Relaxed surfaces of Sc3ON (R-3)

Miller indices refer to the conventional cell with roughly a = 5.6 Å, c = 15.5 Å. A slab's termination, or an adsorbate's site, needn't be the most stable one. Unless it was free, the lattice is the bulk crystal's, which may come from another functional.

A (2-1-13) slab (10 N, 10 O and 30 Sc atoms, net moment 5.3 μB), relaxed in r2SCAN:
50
Lattice="6.1567 0 0 2.4391 9.1735 0 0 0 27.1091" pbc="T T F"
Sc 3.592 5.272 8.424
Sc 2.52 2.334 8.568
N 2.098 6.665 8.574
O 5.193 6.66 8.607
Sc 6.757 4.959 8.716
Sc 3.682 8.282 8.715
O 4.958 3.733 8.848
Sc 6.798 7.984 8.815
Sc 5.672 1.816 8.986
N 1.416 1.12 9.807
N 2.289 4.124 9.787
Sc 4.167 3.767 10.921
Sc 3.314 0.665 10.958
Sc 5.018 6.845 11.043
O 6.98 7.918 11.037
Sc 2.076 6.048 11.073
O 5.327 1.889 11.172
Sc 1.19 2.923 11.274
Sc 2.756 9.114 11.342
N 3.954 5.485 12.311
N 4.664 8.557 12.417
Sc 6.598 8.08 13.342
Sc 5.065 1.988 13.409
Sc 5.832 4.93 13.43
O 0.896 3.058 13.507
O 7.7 6.115 13.602
Sc 2.764 4.243 13.68
Sc 3.531 7.186 13.7
Sc 1.998 1.094 13.767
N 3.932 0.617 14.692
N 4.642 3.688 14.798
Sc 5.84 0.06 15.767
Sc 7.406 6.251 15.835
O 3.268 7.284 15.937
Sc 6.52 3.125 16.036
O 1.616 1.255 16.072
Sc 3.578 2.329 16.066
Sc 4.429 5.406 16.188
Sc 5.282 8.508 16.151
N 6.307 5.049 17.322
N 7.18 8.054 17.302
Sc 2.924 7.357 18.123
Sc 1.798 1.19 18.294
O 3.638 5.44 18.261
Sc 4.914 0.891 18.395
Sc 1.839 4.214 18.394
O 3.402 2.513 18.502
N 6.498 2.508 18.535
Sc 6.076 6.84 18.541
Sc 5.004 3.901 18.686

A (2-1-13) slab (10 N, 10 O and 30 Sc atoms, net moment 9 μB), relaxed in r2SCAN with the first 20 atoms held:
50
Lattice="6.1567 0 0 2.4391 9.1735 0 0 0 26.0955" pbc="T T F"
Sc 4.159 3.816 10.896
Sc 3.359 0.696 10.951
Sc 5.014 6.889 10.967
O 7.027 7.954 11.091
O 5.286 1.869 11.153
Sc 1.143 2.933 11.278
Sc 1.998 6.006 11.349
Sc 2.798 9.126 11.294
N 3.936 5.502 12.315
N 4.66 8.583 12.362
Sc 6.598 8.078 13.328
Sc 5.014 1.978 13.399
Sc 5.798 4.959 13.383
O 0.871 3.043 13.524
O 7.725 6.131 13.585
Sc 2.798 4.215 13.726
Sc 3.582 7.196 13.71
Sc 1.998 1.095 13.781
N 3.936 0.591 14.747
N 4.66 3.672 14.795
N 1.698 6.083 7.82
N 6.029 0.068 7.933
Sc 7.18 7.835 8.51
Sc 2.627 2.622 8.647
O 4.575 3.678 8.574
Sc 3.434 5.568 8.573
Sc 4.101 8.721 8.568
Sc 6.543 4.876 8.726
O 5.189 6.805 8.695
Sc 5.698 1.779 8.852
N 1.505 1.281 9.871
N 2.212 4.287 9.922
Sc 6.578 3.178 15.81
Sc 7.475 6.241 15.832
Sc 5.791 0.061 15.856
O 3.295 7.336 15.947
O 1.548 1.252 16.016
Sc 3.594 2.296 16.132
Sc 4.429 5.369 16.18
Sc 5.244 8.493 16.202
N 6.382 4.867 17.226
N 7.117 7.935 17.305
Sc 1.464 1.349 18.171
Sc 2.134 4.355 18.216
Sc 2.936 7.328 18.156
Sc 4.463 0.513 18.528
O 3.315 2.447 18.469
Sc 5.122 3.647 18.53
O 4.018 5.478 18.503
Sc 6.034 6.544 18.502

A (11-23) slab (10 N, 10 O and 30 Sc atoms, net moment 9 μB), relaxed in r2SCAN:
50
Lattice="6.1567 0 0 2.4391 9.1735 0 0 0 26.9996" pbc="T T F"
O 6.941 8.042 8.048
Sc 3.295 2.477 8.481
Sc 5.071 8.499 8.491
N 1.569 1.258 8.552
N 2.262 4.319 8.557
Sc 4.177 5.341 8.588
Sc 5.866 0.122 8.811
Sc 6.606 3.148 8.759
Sc 7.362 6.199 8.857
O 5.275 6.746 9.835
O 4.618 3.704 9.884
Sc 2.58 4.224 10.85
Sc 1.767 1.13 10.884
Sc 3.387 7.298 10.898
N 5.942 0.043 10.973
N 7.652 6.151 11.063
Sc 4.876 1.964 11.297
Sc 5.731 5.069 11.303
Sc 6.525 8.059 11.257
O 2.844 2.526 12.262
O 4.592 8.594 12.328
Sc 2.571 9.141 13.23
Sc 0.912 3.06 13.324
Sc 1.71 6.053 13.307
N 5.214 1.884 13.508
N 5.939 4.972 13.491
Sc 3.286 0.804 13.693
Sc 4.084 3.797 13.676
Sc 4.864 6.889 13.77
O 2.152 4.331 14.738
O 2.843 7.436 14.671
Sc 5.422 1.788 15.697
Sc 6.277 4.893 15.703
Sc 7.067 7.972 15.742
N 3.501 0.705 15.936
N 5.21 6.814 16.027
Sc 2.416 2.633 16.15
Sc 3.229 5.727 16.116
Sc 4.048 8.732 16.101
O 6.535 3.152 17.115
O 5.877 0.111 17.165
Sc 3.791 0.658 18.143
Sc 4.547 3.709 18.241
Sc 5.286 6.734 18.189
Sc 0.819 1.516 18.412
N 2.734 2.538 18.442
N 3.427 5.599 18.447
Sc 1.701 4.38 18.519
Sc 2.364 7.531 18.509
O 6.651 7.988 18.952

A (02-21) slab (10 N, 10 O and 30 Sc atoms, net moment 11.3 μB), relaxed in r2SCAN:
50
Lattice="5.4803 0 0 -2.7402 10.6807 0 0 0 26.1404" pbc="T T F"
Sc -1.792 7.097 7.508
Sc 1.423 9.456 7.731
N -0.113 8.106 7.952
O 2.744 0.252 8.245
Sc 1.176 1.604 8.187
Sc -1.043 4.14 8.678
O 2.81 5.457 8.777
Sc 1.005 6.677 8.971
N 2.636 8.165 9.038
Sc -1.07 9.423 9.322
Sc 3.733 1.321 9.793
N 0.063 2.566 9.758
Sc 1.834 3.866 10.138
O -0.017 5.283 10.282
Sc 3.616 6.618 10.536
Sc 1.826 9.092 10.973
O 0.018 10.373 11.129
Sc 0.995 1.103 11.291
N 2.776 2.427 11.515
Sc -0.875 3.651 11.632
Sc 0.902 6.327 12.133
N 2.732 7.551 12.292
Sc -0.979 8.872 12.477
O 2.737 10.282 12.714
Sc 3.642 0.894 12.861
Sc 1.838 3.392 13.279
O 0.003 4.685 13.426
Sc 3.72 6.095 13.664
N 0.008 7.416 13.848
Sc 1.838 8.639 14.007
Sc 0.875 0.635 14.508
N 2.705 1.859 14.625
Sc 4.485 3.182 14.849
O 2.722 4.593 15.011
Sc 0.914 5.874 15.167
Sc -0.876 8.349 15.604
O 2.757 9.684 15.858
Sc 3.646 0.42 16.002
Sc 1.747 2.965 16.348
N -0.063 1.72 16.382
Sc 3.811 5.544 16.819
N 0.104 6.802 17.102
Sc 1.735 8.29 17.169
O -0.07 9.509 17.364
Sc 1.043 0.146 17.463
O 2.736 4.034 17.895
Sc 4.304 2.682 17.953
N 2.853 6.861 18.188
Sc 1.317 5.511 18.41
Sc -0.948 7.87 18.633

A (01-12) slab (6 N, 6 O and 18 Sc atoms, net moment 5.9 μB), relaxed in r2SCAN:
30
Lattice="5.4803 0 0 0 6.1567 0 0 0 25.7364" pbc="T T F"
Sc 3.807 1.179 7.584
Sc 4.483 4.187 7.634
N 0.041 2.226 8.051
O 2.747 5.23 8.109
Sc 1 0.338 8.719
Sc 1.783 3.323 8.728
N 2.751 1.475 9.453
O 0.03 4.564 9.491
Sc 4.6 2.557 10.143
Sc 3.631 5.707 10.167
Sc 1.876 1.717 11.487
Sc 0.895 4.861 11.551
O 0.049 2.825 12.173
N 2.714 5.925 12.175
Sc 4.493 0.924 12.863
Sc 3.728 4.072 12.873
O 2.692 2.171 13.563
N 0.026 5.227 13.561
Sc 1.845 0.135 14.185
Sc 0.864 3.279 14.249
Sc 3.621 2.439 15.593
Sc 4.59 5.446 15.569
O 2.71 0.432 16.245
N 5.469 3.521 16.284
Sc 0.957 1.673 17.008
Sc 1.74 4.658 17.017
O 5.473 5.923 17.628
N 2.699 2.77 17.685
Sc 3.738 0.809 18.103
Sc 4.413 3.817 18.153

A (10-14) slab (8 N, 8 O and 24 Sc atoms, net moment 9.3 μB), relaxed in r2SCAN:
40
Lattice="5.4803 0 0 0 8.2425 0 0 0 26.9904" pbc="T T F"
Sc 1.726 3.328 7.579
N 5.475 2.554 8.397
Sc 0.951 0.532 8.488
Sc 4.677 4.72 8.491
O 0.158 6.853 8.754
N 2.792 3.896 9.323
Sc 3.667 1.874 9.399
Sc 1.912 5.924 9.466
O 2.676 8.102 9.456
Sc 0.991 3.019 10.448
Sc 4.461 7.14 10.488
Sc 3.644 4.231 11.403
Sc 1.851 0.077 11.528
O 2.755 2.149 11.512
N 2.702 6.264 11.501
O 0.005 3.421 12.438
N 0.016 7.523 12.402
Sc 4.61 1.324 12.52
Sc 0.904 5.493 12.487
Sc 1.774 2.531 13.536
Sc 3.707 6.667 13.454
Sc 4.576 3.705 14.503
Sc 0.87 7.873 14.471
N 5.464 1.675 14.588
O 5.475 5.776 14.552
Sc 3.629 0.878 15.463
N 2.778 2.933 15.49
O 2.726 7.048 15.478
Sc 1.836 4.966 15.588
Sc 1.019 2.057 16.502
Sc 4.49 6.178 16.542
O 2.804 1.095 17.534
Sc 3.568 3.274 17.524
Sc 1.813 7.323 17.591
N 2.689 5.301 17.668
O 5.322 2.344 18.237
Sc 4.529 0.423 18.502
Sc 0.803 4.477 18.499
N 0.006 6.644 18.594
Sc 3.754 5.87 19.411

A (11-26) slab (12 N, 12 O and 36 Sc atoms, net moment 11.3 μB), relaxed in r2SCAN:
60
Lattice="8.2425 0 0 -3.6438 8.765 0 0 0 25.0292" pbc="T T F"
Sc 3.154 3.105 7.581
Sc 1.906 5.904 7.564
N 2.61 7.948 7.629
Sc 0.512 8.682 7.616
N 3.982 5.113 7.703
O -1.625 7.854 7.924
Sc 4.621 7.139 8.008
Sc 7.007 1.137 8.147
Sc 5.97 4.241 8.096
O -0.352 5.031 8.13
Sc 1.847 0.73 9.295
Sc 0.612 3.637 9.354
Sc -0.628 6.664 9.371
O 6.752 2.793 9.529
N 2.634 2.815 9.591
N 0.255 8.676 9.719
O 4.366 8.68 9.655
Sc 4.654 1.971 9.965
Sc 3.528 4.852 9.992
Sc 2.282 7.798 9.958
Sc -0.617 1.517 11.263
Sc -1.802 4.344 11.276
Sc 5.182 7.299 11.313
N -1.034 6.393 11.512
O 3.097 6.42 11.527
N 0.244 3.541 11.566
O 4.37 3.536 11.633
Sc 2.277 2.681 11.812
Sc 1.006 5.583 11.889
Sc -0.178 8.438 11.864
Sc 2.813 7.998 13.14
Sc 5.186 2.135 13.217
Sc 3.998 5.143 13.165
O 3.094 1.281 13.396
N 7.22 1.275 13.463
O 0.723 7.161 13.502
N 4.854 7.188 13.517
Sc -1.363 6.282 13.716
Sc 1.023 0.472 13.754
Sc -0.162 3.299 13.766
Sc 0.292 8.729 15.037
Sc 2.809 2.845 15.064
Sc 1.538 5.783 15.071
N 3.565 4.905 15.311
N 4.83 2.001 15.438
O -0.546 4.901 15.374
O 0.712 2.023 15.5
Sc 6.852 1.179 15.676
Sc 5.617 4.086 15.734
Sc 4.447 6.918 15.658
Sc 1.493 0.575 16.934
Sc 0.456 3.679 16.882
O 4.172 8.55 16.899
Sc -0.801 6.442 17.022
O 5.445 5.727 17.105
N -0.162 8.468 17.326
Sc 4.309 1.711 17.449
Sc 3.308 4.899 17.414
N 1.209 5.633 17.401
Sc 1.914 7.677 17.465

A (01-15) slab (8 N, 8 O and 24 Sc atoms, net moment 5.9 μB), relaxed in r2SCAN with the first 15 atoms held:
40
Lattice="5.4803 0 0 2.7402 9.5113 0 0 0 25.1077" pbc="T T F"
O 5.48 8.534 10.742
Sc 3.701 1.065 10.933
N 2.74 3.055 11.082
Sc 1.859 5.08 11.332
Sc 3.621 9.282 11.797
N 5.48 1.796 12.046
Sc 4.52 3.786 12.196
O 5.48 5.828 12.387
Sc 6.379 7.898 12.721
Sc 1.842 2.517 13.043
O 2.74 4.587 13.377
Sc 3.701 6.629 13.568
N 2.74 8.619 13.717
Sc 4.599 1.133 13.967
Sc 6.361 5.335 14.432
Sc 3.647 6.451 7.559
Sc 4.744 1.041 7.902
Sc 6.26 4.947 8.31
O 5.285 2.908 8.354
N 5.424 6.95 8.459
Sc 4.642 8.991 8.795
Sc 3.555 3.768 9.184
N 2.642 5.743 9.28
Sc 7.212 7.74 9.49
O 5.51 0.35 9.672
Sc 0.942 2.359 10.112
Sc 4.524 6.478 10.465
N 5.489 7.347 14.721
Sc 4.479 9.346 14.887
O 2.716 1.851 14.991
Sc 3.648 3.992 15.384
O 2.744 6.013 15.686
Sc 7.345 8.085 15.674
O 5.368 0.741 16.001
Sc 0.862 2.671 16.105
N 5.521 4.723 16.36
Sc 4.642 6.695 16.542
Sc 3.579 1.47 16.904
N 2.536 3.313 17.2
Sc 1.77 5.162 17.414
